Relaxed surfaces of NaLi2Rh4In3F24 (R-3)

Miller indices refer to the conventional cell with roughly a = 5.2 Å, c = 57.3 Å. A slab's termination, or an adsorbate's site, needn't be the most stable one. Unless it was free, the lattice is the bulk crystal's, which may come from another functional.

A (0001) slab with F12Li2NaRh2 beyond the crystal's formula (F36In3Li4Na2Rh6, net moment 3 μB), relaxed in r2SCAN:
51
Lattice="5.1214 0 0 -2.5607 4.4353 0 0 0 40.8053" pbc="T T F"
F 0.828 1.627 7.484
F -1.566 2.905 7.484
F 0.738 4.339 7.484
Li 2.561 1.478 8.404
Rh 0 2.957 8.508
F -0.853 1.624 9.587
F 1.581 2.884 9.587
F -0.728 4.362 9.587
Na 0 0 10.949
F 3.277 0.054 12.35
F 0.969 1.57 12.35
F 3.436 2.811 12.35
Li 0 2.957 13.098
Rh 2.561 1.478 13.443
F -0.831 1.46 14.508
F 1.712 2.986 14.508
F -0.881 4.425 14.508
Rh 0 0 15.589
F 0.785 1.417 16.733
F -1.726 3.047 16.733
F 0.941 4.407 16.733
In 0 2.957 17.906
F -0.901 1.569 19.158
F 1.652 2.871 19.158
F -0.752 4.431 19.158
In 2.561 1.478 20.403
F 3.469 0.086 21.647
F 0.901 1.388 21.647
F 3.312 2.961 21.647
In 0 0 22.899
F -0.785 1.54 24.072
F 1.62 2.986 24.072
F -0.835 4.345 24.072
Rh 0 2.957 25.217
F 0.831 1.497 26.297
F -1.68 2.967 26.297
F 0.849 4.407 26.297
Rh 2.561 1.478 27.363
Li 0 0 27.707
F 1.685 0.146 28.456
F 4.153 1.386 28.456
F 1.844 2.903 28.456
Na 0 2.957 29.856
F 3.54 0.072 31.218
F 0.853 1.333 31.218
F 3.289 3.03 31.218
Rh 0 0 32.297
Li 2.561 1.478 32.401
F 1.566 0.052 33.321
F 4.293 1.33 33.321
F 1.823 3.053 33.321

A (0001) slab with F24In3Li2Rh4 beyond the crystal's formula (F48In6Li4NaRh8, net moment 1 μB), relaxed in r2SCAN:
67
Lattice="5.1214 0 0 -2.5607 4.4353 0 0 0 49.8292" pbc="T T F"
Li 0 2.957 7.169
F 3.299 0.125 7.391
F 1.02 1.516 7.391
F 3.363 2.794 7.391
Rh 2.561 1.478 8.509
F 1.69 0.039 9.601
F 4.243 1.444 9.601
F 1.75 2.952 9.601
Rh 0 0 10.643
F 0.768 1.417 11.798
F -1.718 3.062 11.798
F 0.95 4.392 11.798
In 0 2.957 12.97
F -0.899 1.571 14.231
F 1.65 2.871 14.231
F -0.751 4.428 14.231
In 2.561 1.478 15.468
F 3.466 0.089 16.721
F 0.904 1.389 16.721
F 3.312 2.957 16.721
In 0 0 17.965
F -0.782 1.538 19.147
F 1.62 2.989 19.147
F -0.838 4.343 19.147
Rh 0 2.957 20.289
F 0.831 1.497 21.372
F -1.68 2.967 21.372
F 0.849 4.406 21.372
Rh 2.561 1.478 22.436
Li 0 0 22.765
F 1.683 0.147 23.531
F 4.152 1.384 23.531
F 1.847 2.904 23.531
Na 0 2.957 24.915
F 3.53 0.094 26.298
F 0.877 1.331 26.298
F 3.275 3.01 26.298
Li 2.561 1.478 27.065
Rh 0 0 27.393
F -0.849 1.508 28.457
F 1.68 2.946 28.457
F -0.831 4.417 28.457
Rh 0 2.957 29.54
F 0.838 1.57 30.682
F -1.62 2.925 30.682
F 0.782 4.376 30.682
In 2.561 1.478 31.864
F 1.656 0.089 33.108
F 4.216 1.39 33.108
F 1.81 2.956 33.108
In 0 0 34.361
F 0.751 1.486 35.598
F -1.65 3.042 35.598
F 0.899 4.343 35.598
In 0 2.957 36.859
F 1.793 0.062 38.031
F 4.171 1.522 38.031
F 1.718 2.851 38.031
Rh 2.561 1.478 39.186
F 3.439 0.035 40.228
F 0.871 1.439 40.228
F 3.372 2.961 40.228
Rh 0 0 41.32
F -0.738 1.353 42.438
F 1.758 3.119 42.438
F -1.02 4.398 42.438
Li 0 2.957 42.661

A (0001) slab with F24In3Na2Rh4 beyond the crystal's formula (F48In6Li2Na3Rh8, net moment 1 μB), relaxed in r2SCAN:
67
Lattice="5.1214 0 0 -2.5607 4.4353 0 0 0 52.601" pbc="T T F"
Na 0 0 8.171
F 3.048 0.056 8.624
F 1.085 1.768 8.624
F 3.549 2.612 8.624
Rh 2.561 1.478 9.782
F 1.62 0.085 10.89
F 4.238 1.36 10.89
F 1.825 2.99 10.89
Rh 0 0 12.007
F 0.75 1.427 13.164
F -1.699 3.072 13.164
F 0.95 4.371 13.164
In 0 2.957 14.357
F -0.9 1.569 15.614
F 1.652 2.871 15.614
F -0.752 4.43 15.614
In 2.561 1.478 16.853
F 3.466 0.088 18.106
F 0.904 1.389 18.106
F 3.312 2.958 18.106
In 0 0 19.35
F -0.782 1.538 20.532
F 1.62 2.989 20.532
F -0.837 4.344 20.532
Rh 0 2.957 21.674
F 0.831 1.497 22.757
F -1.679 2.967 22.757
F 0.849 4.406 22.757
Rh 2.561 1.478 23.821
Li 0 0 24.151
F 1.683 0.148 24.916
F 4.152 1.384 24.916
F 1.847 2.904 24.916
Na 0 2.957 26.3
F 3.53 0.094 27.684
F 0.877 1.331 27.684
F 3.275 3.01 27.684
Li 2.561 1.478 28.45
Rh 0 0 28.78
F -0.849 1.508 29.844
F 1.679 2.946 29.844
F -0.831 4.417 29.844
Rh 0 2.957 30.927
F 0.837 1.57 32.069
F -1.62 2.925 32.069
F 0.782 4.375 32.069
In 2.561 1.478 33.251
F 1.657 0.089 34.495
F 4.216 1.39 34.495
F 1.809 2.956 34.495
In 0 0 35.748
F 0.752 1.483 36.987
F -1.652 3.043 36.987
F 0.9 4.345 36.987
In 0 2.957 38.244
F 1.811 0.051 39.437
F 4.172 1.543 39.437
F 1.699 2.841 39.437
Rh 2.561 1.478 40.594
F 3.444 0.118 41.711
F 0.941 1.393 41.711
F 3.297 2.924 41.711
Rh 0 0 42.819
F -0.487 1.423 43.977
F 1.572 3.302 43.977
F -1.085 4.146 43.977
Na 2.561 1.478 44.43

A (0001) slab with F24In3Na3Rh4 beyond the crystal's formula (F96In12Li6Na6Rh16), relaxed in r2SCAN:
136
Lattice="5.1214 0 0 0 8.8706 0 0 0 52.601" pbc="T T F"
Na 2.567 4.864 8.059
F 4.019 6.34 8.343
Na 5.115 8.537 8.314
F 3.069 0.251 8.5
F 0.858 1.668 8.742
F 3.362 2.916 8.732
F 1.355 6.885 8.659
F 0.644 4.353 8.787
Li 4.996 2.951 9.711
Rh 2.482 1.531 9.797
Rh 0.126 5.936 9.785
F 4.456 7.566 10.686
F 1.645 0.049 10.847
F 4.247 1.468 10.842
F 4.121 4.539 10.845
F 1.673 2.97 11.006
F 1.658 5.829 11.067
Rh 0.016 0.041 11.964
Rh 2.545 4.415 12.077
F 0.851 7.536 13.115
F 3.505 8.817 13.103
F 0.751 1.407 13.203
F 3.453 3.016 13.168
F 3.356 5.853 13.175
F 0.966 4.363 13.263
In 2.559 7.412 14.317
In 5.116 2.924 14.411
F 1.662 2.853 15.642
F 4.358 4.416 15.636
F 1.643 6.032 15.574
F 4.201 7.307 15.587
F 1.811 8.867 15.595
F 4.222 1.528 15.651
In 5.12 5.927 16.839
In 2.553 1.449 16.882
F 3.454 0.056 18.124
F 0.885 1.377 18.113
F 3.306 2.94 18.118
F 0.916 4.536 18.084
F 3.468 5.82 18.095
F 0.749 7.403 18.092
In 2.559 4.435 19.346
In 5.116 8.857 19.367
F 4.333 1.531 20.534
F 1.614 2.988 20.523
F 4.282 4.341 20.526
F 1.774 5.971 20.527
F 4.181 7.405 20.538
F 1.725 8.773 20.533
Rh 5.118 2.954 21.671
Rh 2.558 7.384 21.677
F 0.828 1.495 22.754
F 3.44 2.964 22.755
F 0.846 4.404 22.752
F 3.387 5.924 22.759
F 0.878 7.4 22.756
F 3.407 8.832 22.76
Rh 2.558 1.475 23.819
Rh 5.119 5.909 23.821
Li 2.56 4.433 24.155
Li 5.118 8.867 24.16
F 1.681 0.145 24.917
F 4.148 1.382 24.917
F 1.844 2.901 24.914
F 4.243 4.578 24.917
F 1.59 5.817 24.916
F 4.406 7.333 24.919
Na 0 2.957 26.3
Na 2.561 7.392 26.3
F 3.532 0.096 27.685
F 0.878 1.336 27.684
F 3.278 3.012 27.687
F 0.973 4.532 27.684
F 3.441 5.769 27.684
F 0.715 7.451 27.682
Li 2.562 1.481 28.446
Li 0.004 5.917 28.441
Rh 0.002 0.004 28.78
Rh 2.563 4.439 28.782
F 4.275 1.51 29.849
F 1.681 2.95 29.846
F 4.294 4.419 29.847
F 1.714 5.952 29.841
F 4.243 7.385 29.845
F 1.735 8.86 29.842
Rh 0.003 2.959 30.93
Rh 2.563 7.4 30.924
F 0.839 1.573 32.075
F 3.508 2.925 32.078
F 0.789 4.383 32.067
F 3.397 6.011 32.068
F 0.94 7.379 32.063
F 3.347 8.813 32.074
In 0.006 5.927 33.234
In 2.562 1.478 33.255
F 1.653 0.093 34.506
F 4.205 1.377 34.517
F 1.816 2.974 34.483
F 4.237 4.536 34.488
F 1.667 5.857 34.477
F 4.372 7.382 34.509
In 2.569 4.464 35.719
In 0.001 8.857 35.762
F 0.9 4.385 36.95
F 0.764 1.498 36.965
F 3.459 3.06 36.959
F 3.311 5.917 37.006
F 0.92 7.477 37.014
F 3.479 8.752 37.027
In 0.006 2.99 38.19
In 2.562 7.373 38.284
F 4.155 1.551 39.338
F 1.766 0.061 39.426
F 1.668 2.898 39.433
F 4.371 4.507 39.398
F 1.616 5.967 39.498
F 4.27 7.248 39.486
Rh 2.576 1.498 40.524
Rh 5.105 5.873 40.637
F 3.463 0.085 41.534
F 3.449 2.944 41.595
F 1 1.375 41.755
F 0.874 4.446 41.759
F 3.476 5.865 41.754
F 0.665 7.219 41.915
Rh 2.64 4.382 42.804
Rh 4.996 8.848 42.816
Li 0.125 2.963 42.89
F 4.477 1.561 43.814
F 1.759 2.998 43.869
F 4.264 4.245 43.859
F 3.766 7.9 43.942
F 2.052 5.662 44.101
Na 0.007 6.247 44.287
F 1.102 8.444 44.258
Na 2.554 1.05 44.542

A (0001) slab with F24In3NaRh4 beyond the crystal's formula (F96In12Li6Na4Rh16, net moment 2 μB), relaxed in r2SCAN:
134
Lattice="5.1214 0 0 0 8.8706 0 0 0 52.601" pbc="T T F"
Na 5.093 8.77 7.843
F 3.129 0.103 8.661
F 3.431 2.744 8.749
F 3.713 6.12 8.71
F 0.933 1.629 8.758
F 0.726 4.515 8.819
F 0.996 7.169 8.772
Li 5.07 3.002 9.549
Rh 2.531 1.464 9.843
Rh 0.039 5.938 9.841
F 4.274 1.42 10.889
F 4.203 4.46 10.901
F 1.668 0.041 10.969
F 1.72 2.964 10.955
F 1.67 5.853 10.992
F 4.375 7.403 10.955
Rh 0.008 0.012 12.024
Rh 2.548 4.426 12.027
F 0.76 1.44 13.175
F 3.424 3.045 13.153
F 0.951 4.388 13.191
F 3.332 5.844 13.17
F 0.836 7.519 13.195
F 3.503 8.833 13.17
In 2.568 7.395 14.345
In 5.114 2.957 14.372
F 4.22 1.567 15.624
F 1.654 2.868 15.615
F 4.365 4.436 15.615
F 1.66 6.01 15.603
F 4.212 7.308 15.61
F 1.814 8.863 15.612
In 2.556 1.472 16.86
In 0.006 5.922 16.852
F 3.465 0.083 18.109
F 0.897 1.39 18.106
F 3.31 2.956 18.104
F 0.912 4.527 18.097
F 3.469 5.824 18.102
F 0.755 7.4 18.103
In 2.563 4.437 19.35
In 5.12 0 19.356
F 4.337 1.54 20.531
F 1.62 2.99 20.528
F 4.286 4.345 20.529
F 1.778 5.975 20.528
F 4.181 7.421 20.532
F 1.725 8.78 20.531
Rh 0.001 2.958 21.673
Rh 2.561 7.392 21.674
F 0.83 1.498 22.755
F 3.443 2.969 22.755
F 0.85 4.407 22.755
F 3.391 5.932 22.756
F 0.881 7.404 22.755
F 3.41 8.84 22.756
Rh 2.561 1.479 23.819
Rh 0 5.914 23.82
Li 0 0 24.155
Li 2.561 4.436 24.154
F 1.684 0.148 24.916
F 4.152 1.385 24.916
F 1.847 2.904 24.916
F 4.245 4.583 24.916
F 1.592 5.82 24.916
F 4.407 7.339 24.916
Na 0 2.957 26.3
Na 2.561 7.392 26.3
F 3.53 0.093 27.685
F 0.876 1.331 27.685
F 3.275 3.01 27.685
F 0.97 4.529 27.685
F 3.438 5.765 27.685
F 0.714 7.446 27.685
Li 2.56 1.478 28.447
Li 0 5.914 28.446
Rh 0 0 28.781
Rh 2.56 4.435 28.782
F 4.271 1.507 29.846
F 1.678 2.945 29.846
F 4.291 4.415 29.846
F 1.712 5.944 29.845
F 4.24 7.381 29.846
F 1.731 8.852 29.845
Rh 5.121 2.955 30.928
Rh 2.561 7.393 30.927
F 0.835 1.568 32.072
F 3.502 2.924 32.073
F 0.784 4.374 32.07
F 3.397 6.004 32.07
F 0.94 7.364 32.069
F 3.343 8.81 32.073
In 0.001 5.914 33.245
In 2.558 1.477 33.251
F 1.652 0.09 34.499
F 4.21 1.386 34.504
F 1.812 2.957 34.497
F 4.224 4.524 34.495
F 1.656 5.83 34.492
F 4.367 7.384 34.498
In 2.566 4.441 35.741
In 5.116 8.863 35.749
F 0.756 1.477 36.986
F 3.468 3.045 36.986
F 0.901 4.347 36.977
F 3.308 5.921 36.989
F 0.909 7.476 36.991
F 3.461 8.774 36.998
In 0.008 2.956 38.229
In 2.553 7.39 38.256
F 1.79 0.069 39.431
F 4.17 1.526 39.41
F 1.697 2.869 39.448
F 4.362 4.473 39.426
F 1.618 5.951 39.431
F 4.285 7.266 39.406
Rh 2.573 1.488 40.574
Rh 5.113 5.901 40.577
F 3.451 0.061 41.609
F 3.401 2.95 41.646
F 3.453 5.872 41.632
F 0.746 7.382 41.646
F 0.919 1.454 41.7
F 0.848 4.493 41.712
Rh 2.59 4.45 42.758
Rh 5.083 8.847 42.76
Li 0.051 2.912 43.052
F 4.395 1.398 43.782
F 4.188 4.285 43.843
F 4.125 7.615 43.829
F 1.69 3.17 43.852
F 1.993 5.811 43.94
F 1.408 8.665 43.891
Na 0.029 6.015 44.758
